Relaxed structures: amorphous Ge49Sb7Se31S13

A learned potential made each cell by melting and quenching, and DFT then relaxed it at 0 K.

A cell of the glass, with its volume free (Ge49S13Sb6Se31), relaxed in r2SCAN+rVV10:
99
Lattice="13.6945 0 0 0 13.6945 0 0 0 13.6945" pbc="T T T"
Ge 6.811 0.361 0.489
Se 2.096 2.997 0.845
Se 1.857 12.464 1.106
Ge 3.834 4.654 1.435
Se 12.969 5.638 1.556
Se 2.027 8.552 1.642
Ge 5.294 10.606 1.871
Se 6.415 6.696 2.034
Se 12.684 1.097 2.197
Ge 5.255 2.707 2.288
Ge 13.139 8.131 2.271
Ge 10.581 5.401 2.426
Ge 2.863 10.679 2.387
Sb 8.009 12.687 2.585
Ge 0.261 12.926 2.867
Ge 0.589 4.083 3.001
S 7.317 3.393 3.117
Ge 6.194 8.747 3.207
Se 2.625 5.772 3.291
Se 12.485 11.063 3.292
S 5.745 12.145 3.499
Ge 7.061 5.438 3.943
S 8.654 0.524 4.315
S 3.695 2.397 4.259
Se 10.695 3.558 4.262
Se 10.928 7.023 4.373
S 0.316 7.793 4.427
Ge 11.823 1.4 4.452
Sb 8.164 9.664 4.814
Ge 2.271 11.069 4.795
Se 1.561 13.339 4.783
Ge 8.663 7.022 5.005
Se 4.662 8.184 5.004
Ge 3.448 4.462 5.119
Ge 0.039 9.913 5.056
Ge 5.501 0.975 5.177
Ge 12.888 4.61 5.305
Ge 10.475 13.193 5.493
S 13.591 2.335 5.66
Ge 5.654 5.036 5.916
Ge 6.007 9.691 6.422
Ge 4.051 11.259 6.538
Se 6.6 2.835 6.606
Se 1.791 4.825 6.785
Sb 1.936 7.465 7.033
Se 12.378 9.74 6.991
Se 4.097 13.576 7.027
Se 10.404 1.188 7.366
Ge 9.554 4.078 7.421
Se 8.59 6.519 7.372
Ge 11.939 5.054 7.664
Ge 1.053 2.236 7.776
Ge 13.032 7.511 7.912
S 7.761 12.352 7.853
Ge 6.146 6.273 7.974
Se 2.596 10.495 8.328
Sb 4.74 2.558 8.638
Se 13.661 0.175 8.667
Ge 6.126 8.622 8.711
Ge 9.289 13.556 8.971
S 13.312 3.735 9.055
Se 3.018 6.768 9.288
S 9.765 8.619 9.511
Sb 6.003 12.022 9.586
Ge 6.241 4.507 9.651
Ge 3.889 8.959 9.652
Ge 8.606 3.77 9.757
Se 11.035 12.165 9.828
S 13.282 8.356 10.031
Ge 12.179 1.689 10.057
Ge 5.927 0.901 10.391
Ge 8.293 1.469 10.515
Ge 7.815 8.553 10.635
Ge 1.571 0.096 10.67
Se 2.981 3.325 10.914
Ge 11.305 8.08 11
Se 0.676 11.491 10.999
Ge 4.77 4.818 11.592
Ge 7.569 10.868 11.556
Ge 9.338 4.902 11.803
Se 11.518 5.857 11.784
Ge 9.936 11.543 11.843
S 0.01 1.375 12.003
Ge 3.437 9.582 11.996
Se 7.744 6.742 12.267
Se 4.142 11.857 12.288
Ge 0.86 3.607 12.415
Se 1.422 6.739 12.487
Sb 4.633 1.431 12.744
Se 11.083 9.613 12.846
Ge 8.818 1.155 12.89
S 5.963 3.491 13.048
Ge 1.293 9.107 13.082
Ge 3.683 6.356 13.203
S 4.89 8.292 13.196
Ge 13.454 11.216 13.219
Ge 6.253 11.67 13.469
Se 10.532 13.188 13.473
Se 9.724 3.302 13.62

A cell of the glass, with its volume free (Ge49S13Sb8Se31), relaxed in r2SCAN+rVV10:
101
Lattice="13.9232 0 0 0 13.9232 0 0 0 13.9232" pbc="T T T"
Ge 13.082 11.065 0.015
S 12.449 8.753 0.103
Se 0.89 5.58 0.288
Se 9.142 3.37 0.479
Se 8.336 6.808 0.54
Ge 9.842 8.964 0.536
Ge 3.301 0.293 0.643
Ge 12.307 5.495 0.768
Ge 3.785 10.242 0.843
Se 10.876 11.816 0.937
Se 5.097 12.563 0.926
S 12.643 3.158 1.034
Ge 11.69 0.108 1.103
Ge 4.74 2.124 1.418
Ge 6.628 8.338 1.766
Se 7.811 10.556 1.844
Ge 1.282 13.582 1.917
Ge 8.901 0.993 2.235
Se 3.137 3.692 2.221
Sb 0.868 10.997 2.564
Ge 10.762 8.083 2.777
Ge 6.678 1.982 3.012
Ge 12.634 6.449 3.219
Se 6.836 4.383 3.261
Se 0.718 7.873 3.306
Ge 12.279 0.364 3.536
Se 0.583 1.26 3.533
Ge 4.562 4.825 3.739
Se 4.328 7.167 3.788
Sb 10.629 2.491 3.902
Se 8.759 7.244 3.904
Ge 8.655 10.875 4.059
Ge 12.68 11.844 4.102
S 9.042 13.179 4.093
Ge 10.989 10.063 4.174
Se 5.817 1.032 5.029
Ge 2.292 7.428 5.079
Ge 1.697 11.198 5.154
Se 3.285 12.918 5.546
Ge 12.592 6.029 5.655
Se 6.982 10.426 5.68
Ge 7.796 13.914 5.875
Se 9.073 2.193 6.049
Se 3.989 4.005 5.978
S 13.663 11.708 6.147
Se 0.212 4.258 6.182
Se 2.808 9.402 6.286
S 10.626 5.164 6.358
Ge 11.112 8.995 6.355
Sb 9.161 7.146 6.474
Ge 2.202 5.519 6.72
Ge 6.34 5.182 6.783
S 13.053 7.903 6.869
S 5.53 7.294 7.229
Ge 7.716 11.892 7.522
Se 10.578 10.723 7.871
Ge 2.99 12.94 7.917
S 11.498 0.176 8.205
Se 2.309 1.319 8.208
Ge 9.953 1.752 8.283
Se 5.392 12.626 8.577
Se 7.868 1.185 9.172
Ge 2.543 5.317 9.198
Se 6.314 4.469 9.328
Ge 11.95 5.749 9.324
Ge 1.592 11.314 9.287
Ge 5.72 6.887 9.444
Ge 10.442 8.936 9.651
Ge 4.068 3.36 9.834
Se 10.599 3.569 9.805
Ge 0.315 4.975 10.187
Se 12.944 9.483 10.219
S 0.262 13.052 10.152
Ge 1.454 1.013 10.42
Ge 11.305 13.564 10.427
Sb 8.66 12.89 10.505
Sb 3.334 7.564 10.576
Se 7.76 7.599 10.568
Sb 5.719 11.026 10.736
Ge 11.821 1.987 11.295
Ge 3.158 11.624 11.283
Ge 0.195 2.878 11.433
Se 9.735 10.399 11.584
Ge 11.992 11.341 11.614
S 5.2 0.874 11.658
Se 11.179 6.269 11.712
Ge 1.077 6.526 11.952
Ge 12.95 7.835 12.036
Ge 3.065 0.073 12.08
Sb 7.871 3.628 12.053
S 3.804 4.037 12.175
Ge 7.127 6.232 12.453
Ge 6.219 12.916 12.646
S 8.328 13.628 12.866
Ge 5.497 2.812 13.047
S 2.279 10.518 13.049
Sb 4.533 6.689 13.075
Se 5.667 9.235 13.424
Ge 11.031 2.104 13.656
Se 13.852 0.038 13.846
Ge 0.93 2.982 13.886

A cell of the glass, with its volume free (Ge49S13Sb6Se31), relaxed in r2SCAN+rVV10:
99
Lattice="13.7958 0 0 0 13.7958 0 0 0 13.7958" pbc="T T T"
Se 13.329 5.336 0.045
Ge 2.271 7.971 0.106
Se 10.32 0.233 0.439
S 13.443 11.978 0.486
Se 10.628 8.272 0.573
Ge 2.523 2.364 0.692
S 6.074 6.531 0.678
Ge 5.536 13.045 0.742
Ge 9.6 10.399 0.763
Ge 4.375 9.011 1.005
Ge 3.64 11.454 1.059
S 7.491 9.768 1.165
Sb 5.021 1.776 1.362
Se 3.001 4.621 1.544
Se 0.447 1.653 1.608
Ge 8.23 3.626 1.843
Se 10.694 3.905 1.865
Se 0.835 8.338 2.05
Ge 13.463 6.249 2.234
Ge 7.558 6.028 2.274
Ge 9.466 7.628 2.589
Ge 6.976 12.684 2.728
Se 10.604 11.295 2.825
Ge 9.376 13.639 2.779
S 2.621 12.426 2.861
Ge 11.16 5.943 3.11
Ge 7.108 10.309 3.335
Ge 5.163 8.783 3.501
Sb 1.092 4.445 3.711
Se 7.794 2.628 4.041
Se 5.932 6.469 4.088
Se 5.865 0.026 4.532
Sb 9.415 9.601 4.477
Ge 4.002 12.37 4.642
Se 11.428 1.036 4.698
Se 2.48 6.354 4.908
Ge 9.786 2.736 5.296
Ge 11.021 4.862 5.289
Se 1.627 9.959 5.258
Ge 13.73 1.849 5.396
Ge 4.017 9.998 5.469
Se 12.545 7.958 5.759
Se 13.25 4.272 6.005
Ge 1.03 7.909 6.258
Se 2.835 13.79 6.262
Ge 6.992 6.923 6.428
Se 4.88 3.409 6.506
Ge 0.446 12.622 6.74
Ge 3.665 5.338 6.917
Se 11.455 11.78 6.925
S 10.077 5.945 6.981
Ge 7.013 4.446 7.198
Ge 11.243 0.498 7.315
S 4.812 7.181 7.328
Se 7.742 11.855 7.254
S 13.514 1.022 7.611
Sb 8.657 2.327 7.669
Ge 4.283 10.187 7.963
Ge 12.308 9.183 8.055
Ge 3.395 12.48 8.255
S 9.888 8.996 8.535
Ge 9.691 11.244 8.451
Se 2.047 5.017 8.583
Sb 10.617 4.168 8.741
Ge 1.5 7.344 8.685
Ge 6.589 10.404 8.821
Se 1.203 11.956 8.993
S 6.722 4.623 9.477
Se 13.029 7.041 9.582
Ge 7.676 8.143 9.564
Se 4.638 0.116 9.68
Ge 3.01 8.953 9.946
Ge 8.695 5.643 10.053
Se 11.107 0.414 10.197
Se 0.768 2.43 10.481
Ge 5.968 12.116 10.545
Se 12.578 10.928 10.772
Ge 10.449 11.971 10.75
Se 4.662 7.34 10.906
S 4.14 3.14 11.148
Ge 12.656 1.562 11.693
S 4.402 10.898 11.703
Se 7.438 1.602 11.778
Se 11.372 3.517 11.754
Sb 12.742 8.534 11.785
Se 7.814 9.065 11.907
Ge 1.503 9.396 11.979
Ge 2.218 3.27 12.184
S 1.918 13.563 12.348
S 8.705 5.184 12.37
Ge 6.383 5.432 12.47
Ge 5.482 9.02 12.465
Ge 7.036 13.106 12.547
Ge 5.712 3.017 12.834
Ge 9.336 12.266 12.958
Ge 9.377 2.901 13.2
Ge 1.671 11.527 13.311
Ge 1.875 5.55 13.361
Ge 0.022 0.231 13.487

A cell of the glass, with its volume free (Ge49S13Sb8Se31), relaxed in r2SCAN+rVV10:
101
Lattice="13.7145 0 0 0 13.7145 0 0 0 13.7145" pbc="T T T"
Ge 9.17 5.267 0.149
Ge 5.387 4.731 0.374
Ge 0.972 9.336 0.377
Se 9.76 7.549 0.531
Ge 8.118 11.409 0.724
Ge 9.601 1.567 0.783
Se 5.714 7.059 0.914
Se 13.512 11.385 0.947
Ge 3.822 13.586 0.85
Se 7.671 0.02 1.117
Se 11.883 0.849 1.357
Se 2.056 2.291 1.54
Ge 13.313 3.213 1.575
Sb 11.404 10.113 1.855
Ge 8.809 3.736 2.045
S 6.415 3.568 2.209
Ge 1.031 5.847 2.255
Se 12.332 6.246 2.47
Ge 1.524 8.233 2.55
Se 7.681 9.948 2.615
Se 2.858 12.022 2.631
Se 3.836 8.592 3.073
S 10.712 11.902 3.444
Ge 5.515 12.254 3.518
Ge 11.625 0.955 3.878
Ge 2.651 4.66 3.912
S 13.105 2.949 3.982
Se 6.755 6.604 4.147
Se 9.761 3.981 4.178
Sb 13.564 9.476 4.157
S 13.448 13.192 4.235
Se 4.71 0.906 4.278
Ge 2.309 13.672 4.344
Ge 5.572 4.331 4.395
Ge 8.91 11.024 4.381
Ge 1.552 2.408 4.472
S 10.162 7.708 4.581
Ge 12.431 7.091 4.706
Se 7.82 13.016 5.112
Ge 3.784 9.152 5.398
Ge 8.776 5.847 5.507
S 4.931 11.163 5.542
Se 1.832 5.947 5.877
Sb 7.231 2.747 6.108
Ge 5.708 7.675 6.134
Ge 9.609 9.325 6.115
Ge 1.525 10.036 6.129
Ge 13.289 5.752 6.649
Ge 2.092 12.419 6.563
Sb 4.491 1.953 6.692
Sb 13.263 13.356 6.677
S 10.813 2.388 6.949
Se 0.896 1.993 6.995
Se 11.464 10.478 7.177
Ge 6.822 11.918 7.169
Se 4.774 5.859 7.331
Ge 12.725 3.46 7.547
Sb 7.52 8.839 7.773
Ge 13.539 9.317 7.825
Ge 6.765 4.64 7.907
Se 10.488 6.12 8.204
Se 5.16 13.671 8.311
Se 8.961 12.999 8.574
Ge 8.234 6.431 8.706
Ge 10.35 1.21 8.825
Ge 13.366 7.085 8.818
Se 3.938 10.083 8.762
Ge 2.937 12.374 9.036
Se 3.444 3.653 9.563
Se 1.899 6.922 9.653
S 12.105 0.217 9.77
Se 0.389 10.653 9.81
Ge 5.81 3.611 9.935
Se 13.151 3.858 9.87
Ge 6.446 1.19 10.26
Se 9.328 2.809 10.25
Ge 2.297 9.178 10.263
Ge 11.474 6.599 10.471
Se 5.368 7.245 10.711
S 10.431 8.963 10.663
S 6.806 11.294 10.779
Ge 1.473 0.748 10.948
Ge 8.257 13.173 11.022
Ge 7.645 6.537 11.08
Ge 12.882 1.801 11.219
Ge 3.017 2.547 11.627
Ge 12.125 10.27 11.908
Sb 4.022 12.078 12.138
Ge 8.845 8.378 12.202
Se 5.055 1.397 12.289
Ge 10.618 2.365 12.292
Sb 7.249 4.15 12.25
Ge 2.959 9.691 12.593
Ge 7.066 10.048 12.632
Ge 5.108 8.434 12.758
S 13.032 8.34 12.918
Se 1.764 13.158 13.022
S 11.146 4.43 13.094
Se 1.465 5.768 13.543
Ge 2.95 3.939 13.689
S 10.231 11.351 13.682

A cell of the glass, with its volume free (Ge49S13Sb6Se31), relaxed in r2SCAN+rVV10:
99
Lattice="13.7663 0 0 0 13.7663 0 0 0 13.7663" pbc="T T T"
Se 6.748 6.411 0.35
Se 9.458 10.31 0.33
Sb 13.137 8.161 0.534
Ge 3.116 7.225 0.75
Ge 12.126 11.794 0.67
Se 0.383 13.616 0.882
Ge 13.308 2.035 1.14
S 10.52 5.422 1.074
Ge 8.253 12.256 1.168
Se 1.362 3.515 1.303
Ge 10.052 3.158 1.398
Ge 6.877 2.815 1.544
Ge 4.992 6.261 2.023
Se 1.282 7.534 2.172
Se 9.902 13.734 2.223
Se 4.618 3.881 2.325
Se 6.744 11.344 2.826
Ge 9.233 6.013 2.852
Se 1.797 11.004 2.911
Ge 8.215 8.434 3.03
Se 12.153 9.619 2.998
Se 5.847 1.09 3.088
Se 12.052 2.525 3.111
Ge 12.981 5.017 3.273
Se 8.349 3.717 3.399
Ge 0.364 13.153 3.364
Se 2.494 0.693 3.602
Ge 6.107 7.436 3.922
Ge 3.63 12.22 4.083
Ge 6.998 13.168 4.421
S 4.757 9.128 4.499
Ge 0.101 10.279 4.478
Ge 9.467 13.215 4.525
Ge 5.566 3.301 4.636
Se 10.871 5.574 4.639
Se 0.558 4.834 5.431
S 8.298 8.693 5.367
Ge 11.263 7.904 5.478
S 9.864 1.395 5.625
Ge 10.129 11.071 5.698
Se 1.443 8.524 5.804
Ge 6.383 10.039 5.94
Sb 3.423 1.769 5.999
Ge 12.565 11.813 6.089
Se 4.164 5.234 6.337
Ge 6.234 6.488 6.289
Ge 13.424 6.882 6.332
Se 13.233 0.392 6.36
Ge 5.489 13.744 6.441
Ge 2.741 11.844 6.461
Sb 8.269 4.939 7.118
Ge 1.638 0.098 7.223
Ge 10.106 6.843 7.443
Ge 9.058 0.693 7.601
Sb 12.13 3.213 7.639
Ge 1.433 10.167 7.655
Se 9.148 12.081 7.749
Se 6.792 1.453 7.822
Se 5.892 8.255 7.929
Se 4.678 12.007 7.887
S 13.096 10.814 8.08
Ge 4.039 3.522 8.2
Ge 3.415 7.594 8.513
S 13.564 6.945 8.593
Ge 11.742 5.617 8.783
Se 9.295 8.738 8.801
Se 2.005 4.346 9.357
S 2.443 9.506 9.49
Ge 1.363 0.668 9.596
Sb 10.602 1.611 9.565
Ge 0.14 2.839 9.579
Ge 7.689 5.067 9.693
S 3.586 1.056 10.098
Ge 5.307 4.608 10.127
Ge 8.258 7.399 10.533
Ge 11.115 9.152 10.522
Ge 4.168 6.681 10.778
Ge 11.26 5.174 11.119
Sb 9.168 3.474 11.286
Ge 13.485 10.879 11.251
Ge 3.632 12.584 11.264
Se 8.177 12.818 11.304
S 1.2 12.964 11.324
S 7.09 9.067 11.48
Ge 13.198 3.714 11.813
Ge 9.828 11.051 11.829
Se 0.387 7.209 11.973
S 11.725 12.4 11.979
Se 5.643 3.2 12.058
Se 10.262 7.266 12.062
Ge 3.571 2.058 12.194
Ge 2.449 6.148 12.432
Ge 5.551 7.797 12.506
Ge 1.753 3.801 12.725
S 12.043 2.208 13.062
Ge 7.232 0.108 13.211
Se 4.088 0.083 13.447
S 0.233 10.418 13.616
Se 4.134 9.278 13.733

A cell of the glass, with its volume free (Ge49S13Sb8Se31), relaxed in r2SCAN+rVV10:
101
Lattice="13.7282 0 0 0 13.7282 0 0 0 13.7282" pbc="T T T"
Sb 4.848 7.442 0.072
Ge 11.208 13.046 0.463
Se 3.955 3.387 0.786
Se 11.379 3.581 0.836
Ge 1.542 12.287 0.776
Ge 6.734 5.374 0.851
Ge 7.876 2.994 1.08
Ge 12.708 5.668 1.16
Ge 2.885 5.527 1.256
Ge 9.061 9.015 1.42
Ge 7.233 13.139 1.5
Se 1.145 8.49 1.572
Ge 0.421 2.225 1.99
Se 13.162 12.779 1.956
Se 9.512 12.602 2.245
Se 5.913 11.326 2.264
Se 6.554 1.457 2.403
Se 0.83 4.729 2.377
Se 7.677 6.944 2.539
Sb 3.083 1.735 2.616
Ge 9.767 3.332 2.632
Se 11.588 9.245 2.807
Sb 3.402 12.076 2.802
S 4.723 8.3 2.923
Ge 11.658 6.852 3.113
Ge 2.737 9.428 3.217
Ge 9.529 5.692 3.435
Ge 3.618 6.481 3.883
S 13.307 2.45 4.217
Ge 11.108 1.848 4.31
Se 5.435 4.845 4.285
Se 8.315 9.993 4.52
Ge 10.863 13.021 4.615
Ge 3.886 3.115 4.764
Ge 10.709 10.313 4.849
Se 12.843 6.065 5.039
Se 1.735 0.062 5.15
Ge 1.661 8.412 5.391
Se 4.776 11.509 5.587
Se 9.035 5.822 5.75
Se 8.625 13.427 5.85
Ge 8.373 2.263 6.033
Se 5.278 1.57 6.107
Ge 0.676 1.993 6.238
Se 2.183 3.889 6.255
S 10.827 2.739 6.433
Se 3.776 7.618 6.457
S 1.243 10.543 6.526
Ge 11.188 6.605 6.698
Sb 7.839 8.727 6.696
Ge 2.781 12.26 6.683
Ge 5.239 9.491 6.809
Se 12.232 13.048 6.931
Ge 11.459 9.128 6.961
Ge 9.955 12.683 7.79
Ge 12.373 1.645 7.91
Ge 4.712 2.35 8.263
Ge 13.482 9.988 8.29
Ge 8.307 2.227 8.567
Sb 9.636 10.156 8.646
S 4.627 4.482 8.74
Se 7.727 6.21 8.838
Ge 3.376 12.975 8.946
S 2.819 1.422 9.042
Ge 11.486 5.419 8.951
Se 4.637 9.945 9.062
Sb 5.931 12.252 9.159
Ge 9.226 4.434 9.43
Se 0.848 8.168 9.514
Se 9.71 0.546 9.604
S 6.368 1.541 9.597
S 1.09 4.316 9.662
S 10.919 7.361 10.062
Sb 13.039 12.006 10.184
Ge 12.799 4.12 10.707
Ge 1.94 12.019 10.671
Ge 5.098 4.151 11.021
Ge 7.271 7.114 10.982
Ge 12.639 1.563 11.093
Se 4.885 6.721 11.158
Ge 12.783 7.949 11.176
S 7.524 9.296 11.185
Ge 2.453 3.818 11.385
Sb 2.79 9.572 11.538
S 9.491 4.305 11.724
Ge 5.564 12.6 11.83
Ge 12.726 10.229 12.153
Ge 8.431 2.063 12.419
Ge 13.359 5.9 12.474
Ge 2.179 13.667 12.522
Se 0.965 2.059 12.595
Se 4.419 0.769 12.701
S 1.919 5.757 12.688
Ge 8.445 6.022 12.845
S 4.734 10.78 12.91
Se 7.718 12.939 12.884
Ge 10.887 1.55 12.95
Se 10.641 10.97 13.019
Ge 6.747 9.449 13.373
Ge 1.06 10.09 13.53
Se 10.202 7.468 13.554
